Relaxed structures: TiN(001) on NaTaO3(001) (orthorhombic perovskite structure)

The metal film is strained to fit the substrate, and the learned potential PET-MAD placed it. DFT then relaxed the substrate's upper half and the film's two nearest planes, with the rest of the film rigid.

The interface (36 N, 16 Na, 48 O, 16 Ta and 36 Ti atoms), relaxed in r2SCAN+rVV10:
152
Lattice="5.5038 7.7425 0 -5.5038 7.7425 0 0 0 29.2173" pbc="T T F"
O 1.671 3.806 5.5
O -3.833 7.81 5.5
O 1.671 7.81 5.5
O 1.671 11.549 5.5
Na -2.62 5.808 6.002
Na 2.884 5.808 6.002
O -0.208 5.808 6.092
O -0.208 13.551 6.092
Na -2.622 9.679 6.284
Na 2.881 9.679 6.284
O -0.23 1.937 6.453
Ta 0.219 3.908 6.546
Ta -5.285 7.707 6.546
Ta 0.219 7.707 6.546
O -0.23 9.679 6.453
Ta 0.219 11.651 6.546
O -1.691 4.049 7.518
O -1.692 7.566 7.518
O 3.812 7.566 7.518
O -1.692 11.791 7.518
O 1.047 4.083 8.182
O -4.457 7.533 8.182
O 1.047 7.533 8.182
O 1.047 11.825 8.182
O -2.891 9.679 8.829
O 2.613 9.679 8.829
Ta -2.607 3.856 9.145
Ta -2.607 7.759 9.145
Ta 2.897 7.759 9.145
Ta -2.607 11.598 9.145
Na 0.255 1.936 9.333
Na -0.009 5.808 9.321
Na 0.255 9.679 9.333
Na -0.009 13.55 9.321
O -2.695 5.807 9.508
O 2.808 5.807 9.508
O -1.162 3.581 10.346
O -1.162 8.032 10.346
O 4.342 8.032 10.346
O -1.162 11.324 10.346
O 1.562 3.669 10.794
O -3.953 7.961 10.766
O 1.616 7.99 10.813
O 1.601 11.34 10.777
O -0.019 13.514 11.642
O 0.001 5.842 11.698
Na -2.562 9.674 11.707
Na -2.744 5.777 11.858
Na 2.735 5.818 11.887
Ta 0.083 3.876 12.036
Ta -5.475 7.757 11.967
Ta 0.18 7.765 12.004
Na 2.975 9.707 11.975
Ta 0.16 11.604 11.95
O -0.074 1.941 12.301
O -0.077 9.674 12.326
O -1.698 11.733 12.875
O -1.675 7.536 13.005
O -1.665 4.021 13.107
O 3.85 7.549 13.089
O -4.335 7.488 13.45
O 1.248 11.827 13.53
O 1.224 4.122 13.554
O 1.248 7.585 13.617
Ta -2.7 7.802 14.522
Na -0.039 2.213 14.631
Na 0.154 5.863 14.574
Na 0.374 9.494 14.642
O -3.177 9.715 14.627
Ta -2.401 11.516 14.555
Na 0.064 13.554 14.689
Ta -2.716 3.984 14.891
Ta 3.032 7.67 14.932
O 2.694 9.706 14.988
O 2.971 5.643 15.106
O -3.11 5.999 15.202
O -0.682 11.334 15.27
O -0.948 4.217 15.435
O 4.858 7.912 15.355
O -1.14 8.116 15.506
N 2.268 11.732 17.035
N 2.827 7.51 17.122
N -3.808 8.267 17.216
N 1.04 4.893 17.309
Ti 3.049 5.372 17.331
Ti -3.463 6.168 17.323
Ti 5.054 7.872 17.284
N 0.437 9.248 17.327
Ti 2.551 9.623 17.277
N -2.123 10.871 17.32
Ti -0.069 11.301 17.26
N -0.198 13.477 17.293
N -0.745 2.264 17.361
Ti -0.956 4.446 17.359
N -1.39 6.498 17.443
Ti 0.633 7.086 17.419
Ti -1.69 8.717 17.374
Ti 1.376 2.629 17.463
Ti 2.882 7.477 19.267
N 2.562 9.608 19.341
N 0.109 11.338 19.339
Ti 2.229 11.735 19.274
Ti -0.835 2.267 19.412
N 1.347 2.699 19.387
N -1.097 4.414 19.397
Ti 1.048 4.882 19.412
N 3.171 5.319 19.36
N -3.551 6.132 19.357
Ti -1.418 6.542 19.447
N 0.734 7.046 19.372
N 5.023 7.869 19.369
Ti -3.857 8.243 19.384
N -1.709 8.732 19.381
Ti 0.45 9.235 19.398
Ti -1.996 10.929 19.399
Ti -0.189 13.453 19.359
N -0.797 2.285 21.467
Ti 1.343 2.715 21.467
Ti -1.103 4.436 21.467
N 1.037 4.866 21.467
Ti 3.178 5.296 21.467
Ti -3.549 6.156 21.467
N -1.409 6.586 21.467
Ti 0.732 7.016 21.467
N 2.872 7.447 21.467
Ti 5.012 7.877 21.467
N -3.855 8.307 21.467
Ti -1.715 8.737 21.467
N 0.426 9.167 21.467
Ti 2.566 9.597 21.467
N -2.02 10.888 21.467
Ti 0.12 11.318 21.467
N 2.26 11.748 21.467
N -0.186 13.468 21.467
Ti -0.797 2.285 23.579
N 1.343 2.715 23.579
N -1.103 4.436 23.579
Ti 1.037 4.866 23.579
N 3.178 5.296 23.579
N -3.549 6.156 23.579
Ti -1.409 6.586 23.579
N 0.732 7.016 23.579
Ti 2.872 7.447 23.579
N 5.012 7.877 23.579
Ti -3.855 8.307 23.579
N -1.715 8.737 23.579
Ti 0.426 9.167 23.579
N 2.566 9.597 23.579
Ti -2.02 10.888 23.579
N 0.12 11.318 23.579
Ti 2.26 11.748 23.579
Ti -0.186 13.468 23.579

The substrate's slab alone (16 Na, 48 O and 16 Ta atoms), relaxed in r2SCAN+rVV10:
80
Lattice="5.5038 7.7425 0 -5.5038 7.7425 0 0 0 29.2173" pbc="T T F"
O 1.671 3.806 5.5
O -3.833 7.81 5.5
O 1.671 7.81 5.5
O 1.671 11.549 5.5
Na -2.62 5.808 6.002
Na 2.884 5.808 6.002
O -0.208 5.808 6.092
O -0.208 13.551 6.092
Na -2.622 9.679 6.284
Na 2.881 9.679 6.284
O -0.23 1.937 6.453
Ta 0.219 3.908 6.546
Ta -5.285 7.707 6.546
Ta 0.219 7.707 6.546
O -0.23 9.679 6.453
Ta 0.219 11.651 6.546
O -1.691 4.049 7.518
O -1.692 7.566 7.518
O 3.812 7.566 7.518
O -1.692 11.791 7.518
O 1.047 4.083 8.182
O -4.457 7.533 8.182
O 1.047 7.533 8.182
O 1.047 11.825 8.182
O -2.891 9.679 8.829
O 2.613 9.679 8.829
Ta -2.607 3.856 9.145
Ta -2.607 7.759 9.145
Ta 2.897 7.759 9.145
Ta -2.607 11.598 9.145
Na 0.255 1.936 9.333
Na -0.009 5.808 9.321
Na 0.255 9.679 9.333
Na -0.009 13.55 9.321
O -2.695 5.807 9.508
O 2.808 5.807 9.508
O -1.162 3.581 10.346
O -1.162 8.032 10.346
O 4.342 8.032 10.346
O -1.162 11.324 10.346
O 1.609 3.636 10.83
O -3.895 7.978 10.83
O 1.609 7.978 10.83
O 1.609 11.378 10.83
O 0.004 5.806 11.639
O 0.004 13.549 11.639
Na -2.746 5.806 11.805
Na 2.757 5.806 11.805
Na -2.504 9.678 11.806
Na 3 9.678 11.806
Ta 0.134 3.861 12.004
Ta -5.369 7.751 12.004
Ta 0.135 7.751 12.004
Ta 0.134 11.603 12.004
O -0.132 1.935 12.289
O -0.132 9.677 12.289
O -1.725 4.06 12.96
O -1.725 7.552 12.96
O 3.779 7.552 12.96
O -1.725 11.802 12.96
O 1.031 4.051 13.641
O -4.473 7.561 13.641
O 1.031 7.561 13.641
O 1.031 11.793 13.641
Ta -2.555 3.903 14.597
Ta -2.555 7.708 14.597
Ta 2.949 7.708 14.597
Ta -2.555 11.646 14.597
O -3.009 9.677 14.695
O 2.494 9.677 14.695
Na 0.106 1.935 14.867
Na 0.106 9.677 14.867
O -2.974 5.806 15.042
O 2.53 5.806 15.042
Na 0.108 5.806 15.151
Na 0.108 13.548 15.151
O -1.109 3.802 15.649
O -1.109 7.81 15.649
O 4.395 7.81 15.649
O -1.109 11.545 15.649

The strained film alone (36 N and 36 Ti atoms), relaxed in r2SCAN+rVV10:
72
Lattice="5.5038 7.7425 0 -5.5038 7.7425 0 0 0 29.2173" pbc="T T F"
N 0.186 4.44 17.903
N -2.261 6.161 17.903
N 2.02 7.021 17.903
N -4.707 7.881 17.903
N -0.426 8.742 17.903
N 3.855 9.602 17.903
N -2.872 10.462 17.903
N 1.408 11.322 17.903
N -1.038 13.043 17.903
Ti 0.491 2.287 18.056
Ti -1.955 4.007 18.056
Ti 2.326 4.867 18.056
Ti -0.12 6.588 18.056
Ti 4.16 7.448 18.056
Ti -2.567 8.308 18.056
Ti 1.714 9.169 18.056
Ti -0.732 10.889 18.056
Ti 1.102 13.47 18.056
N 0.491 2.287 20.013
N -1.955 4.008 20.013
Ti 0.184 4.438 20.034
N 2.326 4.868 20.013
Ti -2.262 6.159 20.034
N -0.12 6.589 20.013
Ti 2.018 7.019 20.034
N 4.16 7.449 20.013
Ti -4.709 7.88 20.034
N -2.566 8.309 20.013
Ti -0.428 8.74 20.034
N 1.714 9.169 20.013
Ti 3.853 9.6 20.034
Ti -2.874 10.46 20.034
N -0.732 10.89 20.013
Ti 1.407 11.321 20.034
Ti -1.039 13.041 20.034
N 1.103 13.471 20.013
Ti 0.492 2.289 22.11
Ti -1.954 4.01 22.11
N 0.186 4.44 22.111
Ti 2.327 4.87 22.11
N -2.26 6.16 22.111
Ti -0.119 6.59 22.11
N 2.021 7.021 22.111
Ti 4.161 7.451 22.11
N -4.706 7.881 22.111
Ti -2.566 8.311 22.11
N -0.425 8.741 22.111
Ti 1.715 9.171 22.11
N 3.855 9.601 22.111
N -2.871 10.462 22.111
Ti -0.731 10.892 22.11
N 1.409 11.322 22.111
N -1.037 13.042 22.111
Ti 1.104 13.472 22.11
N 0.492 2.289 24.223
N -1.954 4.01 24.223
Ti 0.186 4.44 24.223
N 2.327 4.87 24.223
Ti -2.26 6.16 24.223
N -0.119 6.59 24.223
Ti 2.021 7.021 24.223
N 4.161 7.451 24.223
Ti -4.706 7.881 24.223
N -2.566 8.311 24.223
Ti -0.425 8.741 24.223
N 1.715 9.171 24.223
Ti 3.855 9.601 24.223
Ti -2.871 10.462 24.223
N -0.731 10.892 24.223
Ti 1.409 11.322 24.223
Ti -1.037 13.042 24.223
N 1.104 13.472 24.223
